Relaxed structures: P63/mmc Re(0001) on Pm-3m KMgH3(100)

15 cells of Re(0001) on 6 of KMgH3(100), with [11-20] along [001]; the film is strained by +0.1% and −3.7% in the plane and +1.1% along its normal. The learned potential PET-MAD placed the film on the substrate, for up to three pairs of terminations. DFT then relaxed up to 6 Å on each side of the interface, with the rest of the substrate held and the rest of the film rigid, and the same atoms of each slab alone.

The interface (H90K30Mg30Re90), relaxed in r2SCAN+rVV10:
240
Lattice="0 7.947 0 -11.9205 -3.9735 0 0 0 48" pbc="T T F"
H -9.943 -1.992 6.934
H -5.97 1.982 6.934
H -1.996 5.955 6.934
K -7.949 -0.006 6.995
K -3.976 3.967 6.995
K -0.002 7.941 6.995
Mg -9.933 -1.992 8.809
Mg -5.959 1.982 8.809
Mg -1.986 5.955 8.809
H -7.886 -1.939 8.962
H -6.01 -0.066 8.965
H -9.887 0.059 8.963
H -1.94 0.059 8.963
H -8.013 1.938 8.961
H -0.066 1.938 8.961
H -11.86 2.034 8.962
H -3.912 2.034 8.962
H -9.984 3.908 8.965
H -2.037 3.908 8.965
H -5.913 4.033 8.963
H -4.04 5.912 8.961
Mg -9.935 1.983 9.174
Mg -1.988 1.983 9.174
Mg -5.961 5.956 9.174
H -9.937 -1.989 10.915
K -7.947 -0.001 10.949
K -3.977 -0.002 10.911
H -5.963 1.985 10.915
K -7.95 3.971 10.911
K -3.973 3.972 10.949
K -0.003 3.971 10.911
H -1.99 5.959 10.915
K 0 7.946 10.949
H -5.963 -1.986 11.032
H -9.937 1.987 11.032
H -1.99 1.987 11.032
Mg -9.934 -1.987 12.943
H -7.947 -1.987 12.943
Mg -5.96 -1.987 12.943
H -9.934 0 12.943
H -5.96 0 12.943
H -1.987 0 12.943
Mg -9.934 1.987 12.943
H -7.947 1.987 12.943
Mg -5.96 1.987 12.943
H -3.974 1.987 12.943
Mg -1.987 1.987 12.943
H 0 1.987 12.943
H -9.934 3.974 12.943
H -5.96 3.974 12.943
H -1.987 3.974 12.943
H -3.974 5.96 12.943
Mg -1.987 5.96 12.943
H 0 5.96 12.943
H -9.934 -1.987 14.93
H -5.96 -1.987 14.93
K -7.947 0 14.93
K -3.974 0 14.93
K 0 0 14.93
H -9.934 1.987 14.93
H -5.96 1.987 14.93
H -1.987 1.987 14.93
K -7.947 3.974 14.93
K -3.974 3.974 14.93
K 0 3.974 14.93
H -1.987 5.96 14.93
Mg -9.934 -1.987 16.917
H -7.947 -1.987 16.917
Mg -5.96 -1.987 16.917
H -9.934 0 16.917
H -5.96 0 16.917
H -1.987 0 16.917
Mg -9.934 1.987 16.917
H -7.947 1.987 16.917
Mg -5.96 1.987 16.917
H -3.974 1.987 16.917
Mg -1.987 1.987 16.917
H 0 1.987 16.917
H -9.934 3.974 16.917
H -5.96 3.974 16.917
H -1.987 3.974 16.917
H -3.974 5.96 16.917
Mg -1.987 5.96 16.917
H 0 5.96 16.917
H -9.934 -1.987 18.904
H -5.96 -1.987 18.904
K -7.947 0 18.904
K -3.974 0 18.904
K 0 0 18.904
H -9.934 1.987 18.904
H -5.96 1.987 18.904
H -1.987 1.987 18.904
K -7.947 3.974 18.904
K -3.974 3.974 18.904
K 0 3.974 18.904
H -1.987 5.96 18.904
Mg -9.934 -1.987 20.89
H -7.947 -1.987 20.89
Mg -5.96 -1.987 20.89
H -9.934 0 20.89
H -5.96 0 20.89
H -1.987 0 20.89
Mg -9.934 1.987 20.89
H -7.947 1.987 20.89
Mg -5.96 1.987 20.89
H -3.974 1.987 20.89
Mg -1.987 1.987 20.89
H 0 1.987 20.89
H -9.934 3.974 20.89
H -5.96 3.974 20.89
H -1.987 3.974 20.89
H -3.974 5.96 20.89
Mg -1.987 5.96 20.89
H 0 5.96 20.89
H -9.948 -1.986 22.882
H -5.963 -1.987 22.899
K -11.918 0.009 22.915
K -7.949 0 22.938
K -3.979 -0.007 22.915
H -9.934 1.988 22.898
H -5.949 1.988 22.881
H -1.988 1.988 22.901
K -11.919 3.966 22.948
K -7.949 3.975 22.899
K -3.978 3.983 22.949
H -1.988 5.961 22.901
Mg -9.934 -1.989 24.822
Mg -5.965 1.992 24.817
H -7.969 -2.029 24.893
Mg -6.001 -1.992 24.886
H -9.958 0 24.925
H -5.941 0.004 24.924
Mg -9.902 1.993 24.882
H -7.931 2.028 24.896
Mg -1.987 1.989 24.86
H -9.9 3.977 24.926
H -6.001 3.971 24.926
Mg -1.99 5.962 24.854
H -2.035 0.001 24.951
H -3.978 1.948 24.954
H -11.912 1.959 24.951
H 0 2.031 24.951
H -1.943 3.977 24.952
H -3.989 5.992 24.953
K -7.96 3.962 26.929
K -4.11 -0.074 26.973
K -11.782 0.094 26.978
H -6.603 -1.875 27.814
H -9.441 1.933 27.837
H -2.053 1.973 28.451
Re -6.787 -1.978 29.581
Re -9.198 1.968 29.603
Re -2.041 0.664 29.787
Re -2.045 3.301 29.8
Re -11.534 -1.993 29.893
Re -9.2 -0.655 29.903
Re -6.837 0.659 29.907
Re -4.494 1.997 29.911
Re -11.602 3.313 29.888
Re -6.824 3.343 29.937
Re -9.222 4.627 29.934
Re -4.407 4.627 29.873
Re -2.06 5.961 29.897
Re -4.424 -0.661 29.97
Re -11.616 0.666 29.978
Re -2.855 1.98 31.949
Re -7.624 -0.695 31.985
Re -2.858 -0.659 32.044
Re -10.002 0.677 32.004
Re -0.486 0.652 31.977
Re -7.653 1.982 32.029
Re -10.007 3.283 31.994
Re -5.243 3.306 32.033
Re -0.502 3.302 32.016
Re -2.868 4.63 32.026
Re -7.623 4.662 32.008
Re -5.266 5.948 31.98
Re -0.491 5.964 32.039
Re -10.043 -1.989 32.057
Re -5.265 0.668 32.06
Re -11.603 -1.995 34.348
Re -9.211 -0.67 34.309
Re -4.446 -0.671 34.316
Re -11.589 0.654 34.311
Re -6.835 0.654 34.313
Re -2.063 0.66 34.33
Re -4.437 1.981 34.344
Re -11.593 3.308 34.318
Re -6.831 3.304 34.301
Re -2.063 3.304 34.332
Re -9.207 4.626 34.303
Re -4.448 4.633 34.328
Re -6.839 -1.992 34.381
Re -9.217 1.982 34.378
Re -2.057 5.951 34.352
Re -10.031 -2.005 36.532
Re -7.647 -0.68 36.532
Re -2.878 -0.68 36.532
Re -10.031 0.644 36.532
Re -5.263 0.644 36.532
Re -0.494 0.644 36.532
Re -7.647 1.969 36.532
Re -2.878 1.969 36.532
Re -10.031 3.293 36.532
Re -5.263 3.293 36.532
Re -0.494 3.293 36.532
Re -7.647 4.618 36.532
Re -2.878 4.618 36.532
Re -5.263 5.942 36.532
Re -0.494 5.942 36.532
Re -11.605 -2.006 38.803
Re -6.836 -2.006 38.803
Re -9.22 -0.681 38.803
Re -4.452 -0.681 38.803
Re -11.605 0.643 38.803
Re -6.836 0.643 38.803
Re -2.068 0.643 38.803
Re -9.22 1.968 38.803
Re -4.452 1.968 38.803
Re -11.605 3.292 38.803
Re -6.836 3.292 38.803
Re -2.068 3.292 38.803
Re -9.22 4.617 38.803
Re -4.452 4.617 38.803
Re -2.068 5.941 38.803
Re -10.036 -2.007 40.97
Re -7.651 -0.683 40.97
Re -2.883 -0.683 40.97
Re -10.036 0.642 40.97
Re -5.267 0.642 40.97
Re -0.499 0.642 40.97
Re -7.651 1.966 40.97
Re -2.883 1.966 40.97
Re -10.036 3.291 40.97
Re -5.267 3.291 40.97
Re -0.499 3.291 40.97
Re -7.651 4.615 40.97
Re -2.883 4.615 40.97
Re -5.267 5.94 40.97
Re -0.499 5.94 40.97

The strained slab of P63/mmc Re(0001) alone (Re90), relaxed in r2SCAN+rVV10:
90
Lattice="0 7.947 0 -11.9205 -3.9735 0 0 0 25.6" pbc="T T F"
Re -11.584 -1.974 7.271
Re -6.816 -1.974 7.271
Re -9.2 -0.65 7.271
Re -4.432 -0.65 7.271
Re -11.584 0.675 7.271
Re -6.816 0.675 7.271
Re -2.048 0.675 7.271
Re -9.2 1.999 7.271
Re -4.432 1.999 7.271
Re -11.585 3.324 7.271
Re -6.816 3.324 7.271
Re -2.048 3.324 7.271
Re -9.2 4.648 7.271
Re -4.432 4.648 7.271
Re -2.048 5.973 7.271
Re -10 -1.976 9.399
Re -7.616 -0.651 9.399
Re -2.848 -0.651 9.399
Re -10 0.673 9.399
Re -5.232 0.673 9.399
Re -0.464 0.673 9.399
Re -7.616 1.998 9.399
Re -2.848 1.998 9.399
Re -10 3.322 9.399
Re -5.232 3.322 9.399
Re -0.464 3.322 9.399
Re -7.616 4.647 9.399
Re -2.848 4.647 9.399
Re -5.232 5.971 9.399
Re -0.464 5.971 9.399
Re -11.598 -1.981 11.718
Re -6.83 -1.981 11.718
Re -9.214 -0.656 11.718
Re -4.445 -0.656 11.718
Re -11.598 0.668 11.718
Re -6.83 0.668 11.718
Re -2.061 0.668 11.718
Re -9.214 1.993 11.718
Re -4.445 1.993 11.718
Re -11.598 3.317 11.718
Re -6.83 3.317 11.718
Re -2.061 3.317 11.718
Re -9.214 4.642 11.718
Re -4.445 4.642 11.718
Re -2.061 5.966 11.718
Re -10.029 -1.991 13.922
Re -7.644 -0.667 13.922
Re -2.876 -0.667 13.922
Re -10.029 0.658 13.922
Re -5.26 0.658 13.922
Re -0.492 0.658 13.922
Re -7.644 1.982 13.922
Re -2.876 1.982 13.922
Re -10.029 3.307 13.922
Re -5.26 3.307 13.922
Re -0.492 3.307 13.922
Re -7.644 4.631 13.922
Re -2.876 4.631 13.922
Re -5.26 5.956 13.922
Re -0.492 5.956 13.922
Re -11.602 -1.992 16.193
Re -6.834 -1.992 16.193
Re -9.218 -0.667 16.193
Re -4.45 -0.667 16.193
Re -11.602 0.657 16.193
Re -6.834 0.657 16.193
Re -2.066 0.657 16.193
Re -9.218 1.982 16.193
Re -4.45 1.982 16.193
Re -11.602 3.306 16.193
Re -6.834 3.306 16.193
Re -2.066 3.306 16.193
Re -9.218 4.631 16.193
Re -4.45 4.63 16.193
Re -2.066 5.955 16.193
Re -10.033 -1.993 18.36
Re -7.649 -0.669 18.36
Re -2.881 -0.669 18.36
Re -10.033 0.656 18.36
Re -5.265 0.656 18.36
Re -0.497 0.656 18.36
Re -7.649 1.98 18.36
Re -2.881 1.98 18.36
Re -10.033 3.305 18.36
Re -5.265 3.305 18.36
Re -0.497 3.304 18.36
Re -7.649 4.629 18.36
Re -2.881 4.629 18.36
Re -5.265 5.954 18.36
Re -0.497 5.954 18.36
